Relaxed structures: Pm-3m LaZn(110) on R-3m Bi2Te3(0001)

4 cells of LaZn(110) on 5 of Bi2Te3(0001), with [001] along [10-10]; the film is strained by +3.9% and +1.8% in the plane and −2.4% along its normal. The learned potential PET-MAD placed the film on the substrate, for up to three pairs of terminations. DFT then relaxed up to 6 Å on each side of the interface, with the rest of the substrate held and the rest of the film rigid, and the same atoms of each slab alone.

The interface (30 Bi, 20 La, 45 Te and 20 Zn atoms), relaxed in r2SCAN+rVV10:
115
Lattice="0 7.6092 0 -10.983 -3.8046 0 0 0 56" pbc="T T F"
Te -10.976 -3.8 7.338
Te -8.779 0.005 7.338
Te -4.386 0.005 7.338
Te -6.583 3.81 7.338
Te -2.189 3.81 7.338
Bi -8.78 -2.531 9.045
Bi -10.976 1.273 9.045
Bi -6.583 1.273 9.045
Bi -2.19 1.273 9.045
Bi -4.386 5.078 9.045
Te -10.979 -1.264 11.11
Te -6.586 -1.264 11.11
Te -8.783 2.54 11.11
Te -4.39 2.54 11.11
Te -2.193 6.345 11.11
Bi -8.786 0 13.146
Bi -4.393 0 13.146
Bi 0 0 13.146
Bi -6.59 3.805 13.146
Bi -2.197 3.805 13.146
Te -8.786 -2.536 14.865
Te -6.59 1.268 14.865
Te -2.197 1.268 14.865
Te -4.393 5.073 14.865
Te 0 5.073 14.865
Te -6.59 -1.268 17.877
Te -8.786 2.536 17.877
Te -4.393 2.536 17.877
Te 0 2.536 17.877
Te -2.197 6.341 17.877
Bi -8.786 0 19.596
Bi -4.393 0 19.596
Bi 0 0 19.596
Bi -6.59 3.805 19.596
Bi -2.197 3.805 19.596
Te -8.786 -2.536 21.635
Te -6.59 1.268 21.635
Te -2.197 1.268 21.635
Te -4.393 5.073 21.635
Te 0 5.073 21.635
Bi -6.59 -1.268 23.673
Bi -8.786 2.536 23.673
Bi -4.393 2.536 23.673
Bi 0 2.536 23.673
Bi -2.197 6.341 23.673
Te -8.786 0 25.392
Te -4.393 0 25.392
Te 0 0 25.392
Te -6.59 3.805 25.392
Te -2.197 3.805 25.392
Te -8.786 -2.536 28.405
Te -6.59 1.268 28.405
Te -2.197 1.268 28.405
Te -4.393 5.073 28.405
Te 0 5.073 28.405
Bi -6.59 -1.268 30.124
Bi -8.786 2.536 30.124
Bi -4.393 2.536 30.124
Bi 0 2.536 30.124
Bi -2.197 6.341 30.124
Te -4.407 0.009 32.132
Te -2.223 3.73 32.142
Te -8.76 -0.026 32.212
Te -10.956 3.777 32.215
Te -6.603 3.848 32.211
Bi -2.333 1.272 33.931
Bi -10.883 1.278 34.008
Bi -8.483 -2.358 34.24
Bi -4.595 5.195 34.196
Te -4.673 2.424 35.595
Bi -6.294 -0.462 35.836
Te -8.802 2.376 35.754
Te -0.096 2.513 35.936
Te -2.045 6.319 36.098
Te -7.434 4.66 37.936
La -4.206 4.55 38.021
La -10.46 3.976 38.066
La -9.176 0.129 38.179
La -3.603 0.753 38.154
Zn -1.177 5.385 38.614
Zn -1.267 2.804 38.716
Zn -6.158 -0.666 38.782
Zn -6.497 2.038 38.859
Zn -4.496 -1.193 40.768
Zn -10.014 2.163 40.767
Zn -4.511 2.457 40.756
Zn -10.093 -1.202 40.941
La -7.265 4.422 40.995
La -1.605 0.547 41.118
La -1.873 4.347 41.193
La -7.238 0.582 41.342
La -9.882 -3.244 43.675
Zn -7.137 -1.342 43.675
La -9.882 0.561 43.675
La -4.391 0.561 43.675
Zn -7.137 2.463 43.675
Zn -1.645 2.463 43.675
La -4.391 4.365 43.675
Zn -1.645 6.267 43.675
La -7.136 0.56 46.193
La -1.645 0.56 46.193
La -7.136 4.365 46.193
La -1.645 4.365 46.193
Zn -9.884 -1.342 46.286
Zn -4.392 -1.342 46.286
Zn -9.884 2.463 46.286
Zn -4.392 2.463 46.286
La -9.882 -3.243 48.737
Zn -7.139 -1.34 48.702
La -9.882 0.562 48.737
La -4.39 0.562 48.737
Zn -7.139 2.464 48.702
Zn -1.648 2.464 48.702
La -4.39 4.366 48.737
Zn -1.648 6.269 48.702

The strained slab of Pm-3m LaZn(110) alone (20 La and 20 Zn atoms), relaxed in r2SCAN+rVV10:
40
Lattice="0 7.6092 0 -10.983 -3.8046 0 0 0 24" pbc="T T F"
La -9.604 -3.15 6.939
Zn -6.857 -1.249 6.942
La -9.602 0.655 6.941
La -4.111 0.655 6.935
Zn -6.856 2.559 6.942
Zn -1.365 2.555 6.943
La -4.11 4.46 6.943
Zn -1.365 6.365 6.942
Zn -9.621 -1.247 9.37
Zn -4.129 -1.244 9.369
La -6.867 0.656 9.43
La -1.382 0.656 9.433
Zn -9.62 2.559 9.37
Zn -4.129 2.556 9.369
La -6.872 4.461 9.432
La -1.377 4.462 9.431
La -9.611 -3.148 11.999
Zn -6.865 -1.246 11.999
La -9.611 0.656 11.999
La -4.12 0.656 11.999
Zn -6.865 2.559 11.999
Zn -1.374 2.559 11.999
La -4.12 4.461 11.999
Zn -1.374 6.363 11.999
La -6.865 0.656 14.517
La -1.374 0.656 14.517
La -6.865 4.461 14.517
La -1.374 4.461 14.517
Zn -9.612 -1.246 14.611
Zn -4.121 -1.246 14.611
Zn -9.612 2.559 14.611
Zn -4.121 2.559 14.611
Zn -6.868 -1.244 17.027
Zn -6.868 2.56 17.027
Zn -1.377 2.56 17.027
Zn -1.377 6.365 17.027
La -9.611 -3.147 17.061
La -9.611 0.657 17.061
La -4.119 0.657 17.061
La -4.119 4.462 17.061
